Relaxed structures: Cmcm Pd3Te2(010) on Fm-3m TaN(100)

4 cells of Pd3Te2(010) on 13 of TaN(100), with [201] along [015]; the film is strained by +2.1% and −0.7% in the plane and −0.8% along its normal. The learned potential PET-MAD placed the film on the substrate, for up to three pairs of terminations. DFT then relaxed up to 6 Å on each side of the interface, with the rest of the substrate held and the rest of the film rigid, and the same atoms of each slab alone.

The interface (78 N, 48 Pd, 78 Ta and 32 Te atoms), relaxed in r2SCAN+rVV10:
236
Lattice="-9.3095 -6.2063 0 6.2063 -9.3095 0 0 0 38.4" pbc="T T F"
N -3.381 -12.513 7.007
N -0.277 -12.513 7.007
N -6.484 -9.41 7.007
N -3.381 -9.41 7.007
N -0.277 -9.41 7.007
N 2.826 -9.41 7.007
N 5.929 -9.41 7.007
N -6.484 -6.307 7.007
N -3.381 -6.307 7.007
N -0.277 -6.307 7.007
N 2.826 -6.307 7.007
N -3.381 -3.204 7.007
N -0.277 -3.204 7.007
Ta -1.831 -14.068 7.368
Ta -4.934 -10.965 7.368
Ta -1.831 -10.965 7.368
Ta 1.273 -10.965 7.368
Ta -8.037 -7.862 7.368
Ta -4.934 -7.862 7.368
Ta -1.831 -7.862 7.368
Ta 1.272 -7.862 7.368
Ta 4.376 -7.862 7.368
Ta -4.934 -4.759 7.368
Ta -1.831 -4.759 7.368
Ta 1.272 -4.759 7.368
Ta -1.831 -1.655 7.368
Ta -3.341 -12.491 9.293
Ta -0.238 -12.491 9.293
Ta -6.444 -9.388 9.293
Ta -3.341 -9.388 9.293
Ta -0.238 -9.388 9.293
Ta 2.865 -9.388 9.293
Ta 5.969 -9.388 9.293
Ta -6.444 -6.285 9.293
Ta -3.341 -6.285 9.293
Ta -0.238 -6.285 9.293
Ta 2.865 -6.285 9.293
Ta -3.341 -3.182 9.293
Ta -0.238 -3.182 9.293
N -1.789 -14.04 9.544
N -4.892 -10.936 9.544
N -1.789 -10.936 9.544
N 1.314 -10.936 9.544
N -7.995 -7.833 9.544
N -4.892 -7.833 9.544
N -1.789 -7.833 9.544
N 1.314 -7.833 9.544
N 4.418 -7.833 9.544
N -4.892 -4.73 9.544
N -1.789 -4.73 9.544
N 1.314 -4.73 9.544
N -1.789 -1.627 9.544
N -3.404 -12.505 11.548
N -0.301 -12.505 11.548
N -6.507 -9.402 11.548
N -3.404 -9.402 11.548
N -0.301 -9.402 11.548
N 2.802 -9.402 11.548
N 5.905 -9.402 11.548
N -6.507 -6.299 11.548
N -3.404 -6.299 11.548
N -0.301 -6.299 11.548
N 2.802 -6.299 11.548
N -3.404 -3.196 11.548
N -0.301 -3.196 11.548
Ta -1.844 -14.054 11.759
Ta -4.947 -10.951 11.759
Ta -1.844 -10.951 11.759
Ta 1.259 -10.951 11.759
Ta -8.05 -7.848 11.759
Ta -4.947 -7.848 11.759
Ta -1.844 -7.848 11.759
Ta 1.259 -7.848 11.759
Ta 4.362 -7.848 11.759
Ta -4.947 -4.745 11.759
Ta -1.844 -4.745 11.759
Ta 1.259 -4.745 11.759
Ta -1.844 -1.641 11.759
Ta 6.156 -9.334 13.737
Ta -3.183 -9.21 13.742
Ta -3.236 -6.197 13.738
Ta -6.347 -6.074 13.739
Ta 0.005 -3.096 13.72
Ta -0.112 -12.55 13.778
Ta -3.45 -12.431 13.839
Ta 2.909 -9.52 13.81
Ta -6.441 -9.34 13.78
Ta -0.298 -9.21 13.778
Ta -0.156 -6.2 13.755
Ta 3.101 -6.199 13.772
Ta -3.304 -2.978 13.814
N -1.738 -10.947 13.892
N 1.159 -10.812 13.935
N 4.454 -7.964 13.906
N 1.456 -7.784 13.874
N -4.837 -7.725 13.941
N -1.698 -4.558 13.892
N -1.559 -1.59 13.932
N -1.777 -13.894 13.999
N -4.767 -10.697 13.984
N -7.806 -7.685 14.014
N 1.462 -4.763 13.98
N -4.692 -4.649 14.038
N -1.731 -7.635 14.127
N -6.388 -6.335 15.948
N -0.209 -2.961 15.916
N -3.097 -12.459 16.042
N -0.173 -12.362 16.042
N -6.338 -9.358 16.032
N -0.125 -9.414 16.023
N -3.391 -9.281 15.99
N 6.006 -9.296 16.017
N 2.924 -9.181 16.012
Ta 1.262 -7.814 16.033
Ta 4.509 -7.587 16.039
N 2.795 -6.21 16.005
N -3.258 -3.303 16.033
Ta 1.539 -10.943 16.083
Ta -1.81 -10.731 16.099
N -3.206 -6.196 16.072
N -0.175 -6.242 16.08
Ta -1.541 -4.604 16.066
Ta -1.89 -1.549 16.096
Ta -1.589 -14.046 16.235
Ta -4.811 -10.999 16.179
Ta -7.95 -7.822 16.244
Ta -4.839 -7.747 16.202
Ta 1.292 -4.587 16.177
Ta -1.712 -7.845 16.317
Ta -4.906 -4.747 16.25
N 1.412 -7.772 18.131
N -1.674 -10.915 18.22
N 1.329 -10.757 18.198
Ta 2.988 -9.463 18.245
Ta 6.162 -9.335 18.223
N 4.471 -7.823 18.153
Ta 2.999 -6.144 18.202
N -1.7 -4.688 18.162
Ta -0.131 -3.136 18.192
Ta -3.407 -12.373 18.294
Ta -0.052 -12.43 18.255
Ta -6.375 -9.255 18.265
Ta -3.179 -9.304 18.296
Ta -3.336 -6.175 18.281
Ta -6.379 -6.109 18.308
N 1.368 -4.72 18.312
Ta -3.285 -3.032 18.288
N -1.626 -1.563 18.267
N -1.746 -13.843 18.405
N -4.816 -10.734 18.363
Ta -0.275 -9.163 18.351
N -4.832 -7.727 18.405
Ta -0.241 -6.383 18.418
N -7.865 -7.738 18.474
N -1.86 -7.701 18.547
N -4.761 -4.628 18.475
Pd -4.013 -12.244 20.892
Pd 2.905 -9.643 20.899
Te 2.399 -7.045 20.92
Te 0.626 -11.599 21.025
Te 5.536 -8.759 21.029
Pd -0.087 -6.261 20.993
Te -0.481 -3.393 20.994
Pd -3.099 -3.105 21.023
Te -2.668 -9.868 21.095
Pd 0.029 -9.025 21.052
Te -2.679 -5.926 21.098
Te -6.444 -9.558 21.207
Pd -4.406 -7.87 21.181
Te -6.307 -5.935 21.224
Pd -1.573 -13.024 21.775
Pd -8.276 -7.608 21.763
Pd 3.005 -5.504 22.959
Pd -5.105 -4.08 23.066
Pd 4.647 -10.107 23.284
Pd 1.879 -9.47 23.516
Pd -5.997 -7.907 23.538
Pd -2.263 -4.639 23.456
Pd -3.096 -8.441 23.568
Pd -3.693 -12.358 23.668
Te -0.559 -8.9 24.201
Te 0.333 -5.209 24.238
Te -1.26 -12.861 24.421
Te 3.667 -7.77 24.427
Te -3.347 -2.424 24.433
Te -4.846 -10.135 24.539
Te -4.137 -6.222 24.54
Te 0.829 -1.271 24.471
Pd -2.323 -10.538 25.517
Pd -1.591 -6.717 25.506
Pd -0.896 -3.065 25.465
Pd -3.192 -14.519 25.568
Pd 0.442 -11.107 25.552
Pd 1.205 -7.363 25.581
Pd -6.613 -5.825 25.563
Pd 1.946 -3.461 25.55
Pd -4.882 -10.139 27.128
Pd 3.652 -7.811 27.128
Pd -4.106 -6.26 27.128
Pd -3.33 -2.381 27.128
Te -3.347 -12.464 27.584
Te 1.346 -9.365 27.581
Te -2.572 -8.585 27.584
Te -6.412 -7.814 27.581
Te 2.122 -5.486 27.581
Te -1.796 -4.706 27.584
Te -5.636 -3.935 27.581
Te -1.02 -0.827 27.584
Pd -1.004 -10.909 27.997
Pd -0.228 -7.031 27.997
Pd -7.986 -5.479 27.997
Pd 0.548 -3.152 27.997
Pd 1.488 -11.419 29.576
Pd -3.503 -10.424 29.578
Pd -6.27 -9.867 29.576
Pd 5.031 -8.096 29.578
Pd 2.264 -7.54 29.576
Pd -2.727 -6.545 29.578
Pd -5.494 -5.988 29.576
Pd -1.951 -2.666 29.578
Te -1.003 -10.915 30.654
Te -0.227 -7.036 30.654
Te -7.985 -5.485 30.654
Te 0.549 -3.157 30.654
Te -5.272 -12.086 30.935
Te 3.262 -9.759 30.935
Te -4.496 -8.207 30.935
Te -3.72 -4.328 30.935
Pd 0.004 -13.134 31.447
Pd -2.787 -12.577 31.444
Pd 0.78 -9.255 31.447
Pd -2.011 -8.698 31.444
Pd -6.978 -7.704 31.447
Pd 1.556 -5.376 31.447
Pd -1.235 -4.819 31.444
Pd -0.459 -0.94 31.444

The slab of Fm-3m TaN(100) alone (78 N and 78 Ta atoms), relaxed in r2SCAN+rVV10:
156
Lattice="-9.3095 -6.2063 0 6.2063 -9.3095 0 0 0 25.6" pbc="T T F"
N -3.381 -12.513 7.028
N -0.277 -12.513 7.028
N -6.484 -9.41 7.028
N -3.381 -9.41 7.028
N -0.277 -9.41 7.028
N 2.826 -9.41 7.028
N 5.929 -9.41 7.028
N -6.484 -6.307 7.028
N -3.381 -6.307 7.028
N -0.277 -6.307 7.028
N 2.826 -6.307 7.028
N -3.381 -3.204 7.028
N -0.277 -3.204 7.028
Ta -1.831 -14.068 7.389
Ta -4.934 -10.965 7.389
Ta -1.831 -10.965 7.389
Ta 1.273 -10.965 7.389
Ta -8.037 -7.862 7.389
Ta -4.934 -7.862 7.389
Ta -1.831 -7.862 7.389
Ta 1.272 -7.862 7.389
Ta 4.376 -7.862 7.389
Ta -4.934 -4.759 7.389
Ta -1.831 -4.759 7.389
Ta 1.272 -4.759 7.389
Ta -1.831 -1.655 7.389
Ta -3.341 -12.491 9.314
Ta -0.238 -12.491 9.314
Ta -6.444 -9.388 9.314
Ta -3.341 -9.388 9.314
Ta -0.238 -9.388 9.314
Ta 2.865 -9.388 9.314
Ta 5.969 -9.388 9.314
Ta -6.444 -6.285 9.314
Ta -3.341 -6.285 9.314
Ta -0.238 -6.285 9.314
Ta 2.865 -6.285 9.314
Ta -3.341 -3.182 9.314
Ta -0.238 -3.182 9.314
N -1.789 -14.04 9.566
N -4.892 -10.936 9.566
N -1.789 -10.936 9.566
N 1.314 -10.936 9.566
N -7.995 -7.833 9.566
N -4.892 -7.833 9.566
N -1.789 -7.833 9.566
N 1.314 -7.833 9.566
N 4.418 -7.833 9.566
N -4.892 -4.73 9.566
N -1.789 -4.73 9.566
N 1.314 -4.73 9.566
N -1.789 -1.627 9.566
N -3.404 -12.505 11.569
N -0.301 -12.505 11.569
N -6.507 -9.402 11.569
N -3.404 -9.402 11.569
N -0.301 -9.402 11.569
N 2.802 -9.402 11.569
N 5.905 -9.402 11.569
N -6.507 -6.299 11.569
N -3.404 -6.299 11.569
N -0.301 -6.299 11.569
N 2.802 -6.299 11.569
N -3.404 -3.196 11.569
N -0.301 -3.196 11.569
Ta -1.844 -14.054 11.78
Ta -4.947 -10.951 11.78
Ta -1.844 -10.951 11.78
Ta 1.259 -10.951 11.78
Ta -8.05 -7.848 11.78
Ta -4.947 -7.848 11.78
Ta -1.844 -7.848 11.78
Ta 1.259 -7.848 11.78
Ta 4.362 -7.848 11.78
Ta -4.947 -4.745 11.78
Ta -1.844 -4.745 11.78
Ta 1.259 -4.745 11.78
Ta -1.844 -1.641 11.78
Ta -3.058 -15.44 13.742
Ta -3.052 -12.347 13.743
Ta 0.05 -12.345 13.742
Ta -6.16 -9.242 13.742
Ta -3.05 -9.245 13.743
Ta 0.047 -9.239 13.742
Ta 3.154 -9.242 13.742
Ta -6.151 -6.143 13.742
Ta -3.058 -6.14 13.743
Ta 0.05 -6.135 13.742
Ta 3.148 -6.133 13.743
Ta -3.056 -3.035 13.743
Ta 0.049 -3.028 13.742
N -1.519 -4.588 14.049
N -1.516 -13.9 14.052
N -4.621 -10.794 14.051
N -1.517 -10.797 14.053
N 1.584 -10.793 14.052
N -7.726 -7.687 14.052
N -4.621 -7.697 14.053
N -1.519 -7.689 14.052
N 1.584 -7.691 14.051
N 4.685 -7.688 14.052
N -4.621 -4.588 14.054
N 1.583 -4.585 14.052
N -1.519 -1.484 14.052
N -3.169 -12.399 16.012
N -0.064 -12.4 16.014
N -6.274 -9.299 16.011
N -3.166 -9.295 16.017
N -0.066 -9.297 16.013
N 3.037 -9.295 16.013
N 6.142 -9.297 16.013
N -6.271 -6.193 16.013
N -3.171 -6.195 16.014
N -0.063 -6.191 16.01
N 3.038 -6.195 16.014
N -3.167 -3.092 16.013
N -0.067 -3.088 16.013
Ta -1.609 -13.941 16.238
Ta -4.713 -10.843 16.238
Ta -1.609 -10.841 16.239
Ta 1.494 -10.843 16.239
Ta -7.816 -7.737 16.238
Ta -4.717 -7.744 16.241
Ta -1.605 -7.732 16.238
Ta 1.492 -7.74 16.238
Ta 4.601 -7.741 16.239
Ta -4.711 -4.637 16.241
Ta -1.607 -4.637 16.235
Ta 1.492 -4.633 16.239
Ta -1.612 -1.532 16.238
Ta -2.976 -15.385 18.169
Ta -2.983 -12.283 18.168
Ta 0.123 -12.287 18.17
Ta -6.082 -9.173 18.168
Ta -2.973 -9.178 18.17
Ta 0.125 -9.183 18.168
Ta 3.23 -9.177 18.168
Ta -6.079 -6.075 18.169
Ta -2.984 -6.074 18.168
Ta 0.123 -6.087 18.167
Ta 3.224 -6.071 18.168
Ta -2.983 -2.966 18.167
Ta 0.125 -2.981 18.168
N -1.447 -13.852 18.567
N -4.549 -10.745 18.564
N -1.448 -10.75 18.566
N 1.657 -10.747 18.567
N -7.653 -7.645 18.565
N -4.548 -7.643 18.566
N -1.446 -7.647 18.57
N 1.658 -7.645 18.564
N 4.759 -7.644 18.566
N -4.548 -4.54 18.57
N -1.448 -4.541 18.559
N 1.654 -4.545 18.565
N -1.446 -1.439 18.564

The strained slab of Cmcm Pd3Te2(010) alone (48 Pd and 32 Te atoms), relaxed in r2SCAN+rVV10:
80
Lattice="-9.3095 -6.2063 0 6.2063 -9.3095 0 0 0 25.6" pbc="T T F"
Te 1.358 -6.844 7.05
Te 0.567 -10.602 7.707
Te -3.55 -10.774 7.938
Pd 3.643 -6.171 8.087
Pd 2.602 -8.857 8.171
Pd -4.625 -8.393 8.188
Te -1.197 -3.05 8.188
Te 5.221 -8.378 8.333
Te -2.335 -6.875 8.414
Te -6.237 -6.223 8.424
Te 2.381 -3.623 8.352
Pd -0.106 -8.268 8.78
Pd 0.011 -5.399 8.817
Pd 2.615 -11.605 8.861
Pd 0.718 -1.295 8.877
Pd -1.382 -10.742 9.487
Pd -2.504 -4.728 10.073
Pd -3.881 -12.38 10.184
Pd -5.276 -4.352 10.159
Pd 4.557 -10.022 10.338
Pd -3.052 -8.566 10.448
Pd -6.126 -8.028 10.485
Pd 2.442 -5.393 10.478
Pd 1.794 -9.515 10.732
Te -1.372 -12.888 11.189
Te -0.628 -9.014 11.484
Te 3.591 -7.749 11.517
Te -4.156 -6.375 11.537
Te -0.05 -5.09 11.46
Te -3.414 -2.56 11.506
Te 0.769 -1.172 11.518
Te -4.911 -10.188 11.591
Pd -3.21 -14.304 12.522
Pd -2.462 -10.793 12.525
Pd 0.342 -11.307 12.622
Pd 1.18 -7.207 12.571
Pd -6.629 -5.786 12.595
Pd 1.887 -3.413 12.611
Pd -0.945 -2.855 12.639
Pd -1.697 -6.851 12.664
Pd -4.944 -10.172 14.193
Pd 3.59 -7.845 14.193
Pd -4.168 -6.294 14.193
Pd -3.392 -2.414 14.193
Te -3.409 -12.498 14.649
Te 1.284 -9.399 14.645
Te -2.634 -8.619 14.649
Te -6.474 -7.847 14.645
Te 2.06 -5.52 14.645
Te -1.858 -4.74 14.649
Te -5.698 -3.968 14.645
Te -1.082 -0.861 14.649
Pd -1.066 -10.943 15.062
Pd -0.29 -7.064 15.062
Pd -8.048 -5.513 15.062
Pd 0.486 -3.186 15.062
Pd 1.426 -11.453 16.64
Pd -3.565 -10.457 16.642
Pd -6.332 -9.901 16.64
Pd 4.969 -8.13 16.642
Pd 2.202 -7.574 16.64
Pd -2.789 -6.579 16.642
Pd -5.556 -6.022 16.64
Pd -2.014 -2.7 16.642
Te -1.065 -10.949 17.718
Te -0.289 -7.07 17.718
Te -8.047 -5.519 17.718
Te 0.487 -3.191 17.718
Te -5.334 -12.12 17.999
Te 3.2 -9.793 17.999
Te -4.558 -8.241 17.999
Te -3.782 -4.362 17.999
Pd -0.058 -13.168 18.511
Pd -2.849 -12.611 18.508
Pd 0.718 -9.289 18.511
Pd -2.073 -8.732 18.508
Pd -7.04 -7.737 18.511
Pd 1.494 -5.41 18.511
Pd -1.297 -4.853 18.508
Pd -0.521 -0.974 18.508

The interface (78 N, 48 Pd, 78 Ta and 32 Te atoms), relaxed in r2SCAN+rVV10:
236
Lattice="-9.3095 -6.2063 0 6.2063 -9.3095 0 0 0 38.4" pbc="T T F"
N -3.381 -12.513 7.027
N -0.277 -12.513 7.027
N -6.484 -9.41 7.027
N -3.381 -9.41 7.027
N -0.277 -9.41 7.027
N 2.826 -9.41 7.027
N 5.929 -9.41 7.027
N -6.484 -6.307 7.027
N -3.381 -6.307 7.027
N -0.277 -6.307 7.027
N 2.826 -6.307 7.027
N -3.381 -3.204 7.027
N -0.277 -3.204 7.027
Ta -1.831 -14.068 7.388
Ta -4.934 -10.965 7.388
Ta -1.831 -10.965 7.388
Ta 1.273 -10.965 7.388
Ta -8.037 -7.862 7.388
Ta -4.934 -7.862 7.388
Ta -1.831 -7.862 7.388
Ta 1.272 -7.862 7.388
Ta 4.376 -7.862 7.388
Ta -4.934 -4.759 7.388
Ta -1.831 -4.759 7.388
Ta 1.272 -4.759 7.388
Ta -1.831 -1.655 7.388
Ta -3.341 -12.491 9.313
Ta -0.238 -12.491 9.313
Ta -6.444 -9.388 9.313
Ta -3.341 -9.388 9.313
Ta -0.238 -9.388 9.313
Ta 2.865 -9.388 9.313
Ta 5.969 -9.388 9.313
Ta -6.444 -6.285 9.313
Ta -3.341 -6.285 9.313
Ta -0.238 -6.285 9.313
Ta 2.865 -6.285 9.313
Ta -3.341 -3.182 9.313
Ta -0.238 -3.182 9.313
N -1.789 -14.04 9.564
N -4.892 -10.936 9.564
N -1.789 -10.936 9.564
N 1.314 -10.936 9.564
N -7.995 -7.833 9.564
N -4.892 -7.833 9.564
N -1.789 -7.833 9.564
N 1.314 -7.833 9.564
N 4.418 -7.833 9.564
N -4.892 -4.73 9.564
N -1.789 -4.73 9.564
N 1.314 -4.73 9.564
N -1.789 -1.627 9.564
N -3.404 -12.505 11.568
N -0.301 -12.505 11.568
N -6.507 -9.402 11.568
N -3.404 -9.402 11.568
N -0.301 -9.402 11.568
N 2.802 -9.402 11.568
N 5.905 -9.402 11.568
N -6.507 -6.299 11.568
N -3.404 -6.299 11.568
N -0.301 -6.299 11.568
N 2.802 -6.299 11.568
N -3.404 -3.196 11.568
N -0.301 -3.196 11.568
Ta -1.844 -14.054 11.779
Ta -4.947 -10.951 11.779
Ta -1.844 -10.951 11.779
Ta 1.259 -10.951 11.779
Ta -8.05 -7.848 11.779
Ta -4.947 -7.848 11.779
Ta -1.844 -7.848 11.779
Ta 1.259 -7.848 11.779
Ta 4.362 -7.848 11.779
Ta -4.947 -4.745 11.779
Ta -1.844 -4.745 11.779
Ta 1.259 -4.745 11.779
Ta -1.844 -1.641 11.779
Ta -3.21 -15.295 13.747
Ta -0.034 -9.135 13.75
Ta -6.255 -5.989 13.739
Ta -0.083 -5.997 13.744
Ta -3.144 -2.909 13.739
Ta -3.174 -12.206 13.761
Ta -0.065 -12.229 13.762
Ta -6.283 -9.13 13.765
Ta -3.158 -9.147 13.764
Ta 3.034 -9.093 13.752
Ta -3.173 -5.992 13.755
Ta 3.037 -6.012 13.758
Ta -0.072 -2.916 13.762
N -1.633 -13.765 14.034
N -1.608 -10.685 14.043
N 1.505 -10.69 14.03
N -4.712 -7.572 13.977
N -1.623 -7.58 14.012
N 1.473 -7.555 14.028
N -7.846 -7.546 13.951
N -4.736 -10.684 14.089
N 4.581 -7.546 14.074
N -4.719 -4.452 14.079
N -1.618 -4.462 14.072
N 1.467 -4.481 14.068
N -1.626 -1.355 14.059
N 0.013 -9.261 16.015
N 6.081 -9.249 16.012
N -3.316 -9.097 16.043
N 2.941 -9.111 16.034
N -0.231 -6.061 15.988
N -6.254 -5.954 16.03
N -3.157 -2.992 15.963
N -3.186 -12.278 16.127
N -0.127 -12.216 16.122
N -6.393 -9.273 16.054
Ta -7.76 -7.576 16.111
Ta -4.941 -7.631 16.144
N -3.217 -6.095 16.113
N 2.999 -6.137 16.082
N -0.041 -2.921 16.06
Ta -1.603 -7.744 16.181
Ta 1.306 -7.575 16.235
Ta -1.673 -13.895 16.261
Ta 1.591 -10.768 16.275
Ta -4.784 -10.742 16.312
Ta -1.682 -10.583 16.257
Ta 4.535 -7.712 16.302
Ta 1.409 -4.628 16.29
Ta -1.644 -4.454 16.297
Ta -4.721 -4.426 16.319
Ta -1.733 -1.424 16.267
Ta -3.132 -15.22 18.236
Ta -6.237 -9.13 18.244
N -7.932 -7.623 18.166
Ta -3.161 -6.073 18.234
Ta -3.227 -9.219 18.276
Ta 3.103 -9.189 18.33
Ta -0.219 -9.127 18.264
N -4.711 -7.574 18.265
N 1.537 -7.608 18.349
Ta -6.289 -5.972 18.259
Ta 0.039 -5.965 18.261
Ta -0.292 -2.966 18.281
Ta -0.07 -12.388 18.354
Ta -3.227 -12.088 18.381
N 1.398 -10.691 18.398
N -1.64 -7.541 18.372
Ta 3.084 -5.968 18.363
Ta -3.331 -3.05 18.392
N -1.688 -13.735 18.48
N -1.578 -10.74 18.462
N 4.589 -7.511 18.512
N 1.477 -4.315 18.49
N -1.681 -1.42 18.512
N -4.766 -10.621 18.639
N -4.736 -4.626 18.594
N -1.698 -4.599 18.576
Pd -6.974 -7.393 20.517
Pd -2.352 -8.122 20.627
Pd 1.328 -5.127 20.663
Pd -0.583 -0.616 20.728
Pd -1.299 -4.251 20.756
Pd 0.527 -8.693 20.855
Pd -0.192 -12.628 21.11
Pd -2.982 -12.15 21.087
Te -3.814 -3.566 21.339
Te 3.085 -9.244 21.363
Te -5.509 -11.77 21.462
Te -4.693 -7.713 21.619
Te -1.97 -14.492 21.707
Te -1.211 -10.328 21.739
Te 0.473 -2.752 21.837
Te -0.479 -6.521 21.879
Pd -2.95 -5.88 22.642
Pd -6.407 -9.518 22.739
Pd 1.317 -10.83 22.792
Pd -3.61 -9.922 22.824
Pd 4.862 -7.709 22.803
Pd 2.029 -7.132 22.823
Pd -5.751 -5.518 22.822
Pd -2.041 -2.105 22.784
Pd -1.968 -14.379 24.37
Pd -1.161 -10.425 24.385
Pd 0.37 -2.69 24.439
Pd -0.379 -6.553 24.461
Te 0.408 -12.767 24.769
Te -3.516 -12.017 24.791
Te 5.002 -9.662 24.821
Te 1.186 -8.919 24.836
Te -2.741 -8.104 24.834
Te -6.586 -7.355 24.842
Te 1.966 -5.023 24.829
Te -1.993 -4.233 24.801
Pd -4.279 -5.784 25.235
Pd 2.714 -11.217 25.251
Pd -5.04 -9.678 25.262
Pd 3.476 -7.349 25.267
Pd -3.363 -14.046 26.86
Pd 0.251 -10.72 26.86
Pd -2.587 -10.167 26.86
Pd 1.026 -6.841 26.86
Pd -1.812 -6.288 26.86
Pd -6.731 -5.289 26.86
Pd 1.802 -2.962 26.86
Pd -1.036 -2.409 26.86
Te 2.709 -11.22 27.903
Te -5.049 -9.668 27.903
Te 3.485 -7.341 27.903
Te -4.273 -5.789 27.903
Te -1.56 -12.382 28.017
Te -0.784 -8.503 28.017
Te -8.542 -6.952 28.017
Te -0.008 -4.624 28.017
Pd 0.861 -12.866 29.085
Pd -3.987 -11.898 29.083
Pd 4.546 -9.57 29.083
Pd 1.637 -8.987 29.085
Pd -3.211 -8.019 29.083
Pd -6.121 -7.436 29.085
Pd 2.413 -5.108 29.085
Pd -2.436 -4.14 29.083
Pd -1.56 -12.382 30.642
Pd -0.785 -8.503 30.642
Pd -8.543 -6.952 30.642
Pd -0.009 -4.624 30.642
Te -3.907 -13.925 31.151
Te 0.792 -10.831 31.156
Te -3.131 -10.046 31.151
Te -6.965 -9.28 31.156
Te 1.568 -6.952 31.156
Te -2.356 -6.167 31.151
Te -6.19 -5.401 31.156
Te -1.58 -2.289 31.151
Pd -5.438 -11.603 31.366
Pd 3.096 -9.276 31.366
Pd -4.662 -7.724 31.366
Pd -3.886 -3.845 31.366

The strained slab of Cmcm Pd3Te2(010) alone (48 Pd and 32 Te atoms), relaxed in r2SCAN+rVV10:
80
Lattice="-9.3095 -6.2063 0 6.2063 -9.3095 0 0 0 24" pbc="T T F"
Pd -0.369 -12.823 6.802
Pd -3.17 -12.263 6.805
Pd 0.407 -8.943 6.802
Pd -2.394 -8.383 6.804
Pd -7.351 -7.393 6.802
Pd 1.183 -5.064 6.802
Pd -1.618 -4.505 6.804
Pd -0.843 -0.627 6.804
Te 2.884 -9.443 7.318
Te -4.873 -7.891 7.317
Te 3.66 -5.564 7.318
Te -4.098 -4.013 7.318
Te -2.157 -14.483 7.601
Te -1.381 -10.603 7.601
Te -0.605 -6.724 7.602
Te 0.171 -2.845 7.602
Pd 1.113 -11.104 8.649
Pd -3.878 -10.109 8.649
Pd -6.644 -9.552 8.649
Pd 4.656 -7.782 8.649
Pd 1.889 -7.224 8.649
Pd -3.102 -6.23 8.649
Pd -5.869 -5.673 8.649
Pd -2.327 -2.351 8.649
Pd -2.157 -14.478 10.244
Pd -1.381 -10.597 10.244
Pd -0.605 -6.719 10.245
Pd 0.171 -2.84 10.245
Te 0.191 -12.93 10.645
Te -3.729 -12.149 10.644
Te 4.805 -9.822 10.645
Te 0.967 -9.051 10.645
Te -2.953 -8.27 10.644
Te -6.791 -7.5 10.645
Te 1.743 -5.172 10.645
Te -2.178 -4.391 10.645
Pd 2.498 -11.375 11.118
Pd -5.26 -9.823 11.118
Pd 3.274 -7.496 11.118
Pd -4.484 -5.944 11.118
Pd -3.577 -14.211 12.71
Pd 0.036 -10.885 12.71
Pd -2.802 -10.332 12.71
Pd 0.812 -7.006 12.71
Pd -2.026 -6.453 12.71
Pd -6.946 -5.454 12.71
Pd 1.588 -3.127 12.71
Pd -1.25 -2.574 12.71
Te 2.495 -11.385 13.752
Te -5.263 -9.833 13.752
Te 3.271 -7.506 13.752
Te -4.487 -5.954 13.752
Te -1.774 -12.547 13.866
Te -0.998 -8.668 13.866
Te -0.223 -4.789 13.866
Te 0.553 -0.91 13.866
Pd -4.202 -12.062 14.932
Pd 4.332 -9.735 14.932
Pd 1.423 -9.152 14.935
Pd -3.426 -8.184 14.932
Pd -6.335 -7.601 14.935
Pd 2.198 -5.273 14.935
Pd -2.65 -4.304 14.932
Pd -5.559 -3.722 14.935
Pd -1.775 -12.547 16.492
Pd -0.999 -8.668 16.492
Pd -0.223 -4.789 16.492
Pd 0.553 -0.91 16.492
Te 0.578 -10.996 17.005
Te -3.346 -10.211 17
Te 5.188 -7.884 17
Te 1.354 -7.117 17.005
Te -2.57 -6.332 17
Te -6.404 -5.565 17.005
Te 2.13 -3.238 17.005
Te -1.794 -2.453 17
Pd 2.882 -9.44 17.215
Pd -4.876 -7.889 17.215
Pd 3.658 -5.562 17.215
Pd -4.1 -4.01 17.215
